Trigonal ScVN2 from first principles

This crystal was modelled from ScTiN2 (R-3m; itself a constructed crystal) by replacing Ti by V.

The geometry is from r2SCAN (our DFT code, 500 eV cutoff) under symmetry constraints. Values from the hybrid HSE06 (our DFT code) follow a separate relaxation.

Computing times, on virtual CPUs of a shared Intel Xeon server
Method | k-points | One run
r2SCAN (our DFT code) | 14×14×14 | 79 s on 1 CPU
LAK (VASP) | 14×14×14 | not given
HSE06 (our DFT code) | 11×11×11 | 65 s on 4 CPUs
RPA@r2SCAN (VASP) | n/a | not given
PBEsol+DMFT (w2dynamics) | 20×20×20 | not given
One run is the wall time to compute the 4-atom cell from scratch, at fixed geometry with those k-points, plus any analysis of its bands, orbitals and charges, which differs between methods. The RPA's time for a cell covers about twenty starts of its program, on the primitive cell and several k-meshes, which count as one run. DMFT's k-points and times are for primitive cells, which can have fewer atoms, and one run covers its bands and all the iterations of its loop.

A machine-learned potential finds that this structure, once disturbed, distorts and gains at least 9 meV per atom. The plasma energy is the unscreened one, from the bands' slopes on the Fermi surface, which was sampled on a fine grid of its own, and not on the k-mesh. It is not the plasmon's energy, which is shifted by transitions between bands. Among metals that have been measured, Drude fits to optical data mostly come within 10% of such values for simple and noble metals. They are up to about 40% lower for transition metals and their compounds, and lower still for strongly correlated ones. The mean over directions is a root mean square. The product ρλ of resistivity and mean free path follows from the Fermi surface alone, which was sampled on a fine grid of its own, and not on the k-mesh. It assumes one mean free path λ for all electrons, and gives neither ρ nor λ by itself. The smaller it is, the less resistivity a thin film's or wire's surfaces add. As a guide to real films it is rough: among metals that have been measured, fits to resistivity against thickness match it for some, and are larger for most, at times tenfold. The mean over directions is a harmonic one, and can be far from the value in any one direction: here the values in the basal plane and along c differ by a factor of up to 2.0. HSE06 tends to make a metal's bands too wide and its moments too large, so a GGA is often nearer to measurement.

The crystal is trigonal (R-3m). Its primitive cell in POSCAR format:
ScVN2
1.0
3.0137 0 0
-1.5068 -2.6099 0
0 1.74 -4.9638
N Sc V
2 1 1
Direct
0.7558 0.5116 0.2674
0.2442 0.4884 0.7326
0 0 0
0.5 0 0.5

Property | r2SCAN | HSE06
Formation energy (eV/atom) | −1.676 | −1.542
Volume per atom (Å³) | 9.76 | 9.59
Drude plasma energy (mean over directions), in eV | 4.11 | n/a
Resistivity times mean free path, ρλ (mean over directions), in 10⁻¹⁶ Ω m² | 11.5 | n/a

It has no band gap in r2SCAN, and the states at the Fermi level are mainly V d. It has none in HSE06 either. Dynamical mean-field theory (PBEsol+DMFT in w2dynamics; U = 5.8 eV and J = 0.64 eV on V d; a static U of 6 eV on N p) describes the paramagnet at 600 K. Such results depend on U and J, and some true Mott insulators stay metals. The paramagnet is a Fermi liquid. It has a mass enhancement of 1.6 and no large unscreened d moment.

At 0 K, r2SCAN finds no imaginary vibration at the zone centre, though the machine-learned potential PET-MAD-S 1.6 finds it unstable, with imaginary vibration in a supercell of 32 atoms (down to 195i cm⁻¹). The RPA's numerical error is about 5 meV per atom in a crystal with a clear gap and 15 in one without, or at times three times that, so it doesn't resolve smaller differences. In RPA@r2SCAN (VASP), at the r2SCAN geometry, this crystal's formation energy from the elements is −1.555 eV/atom.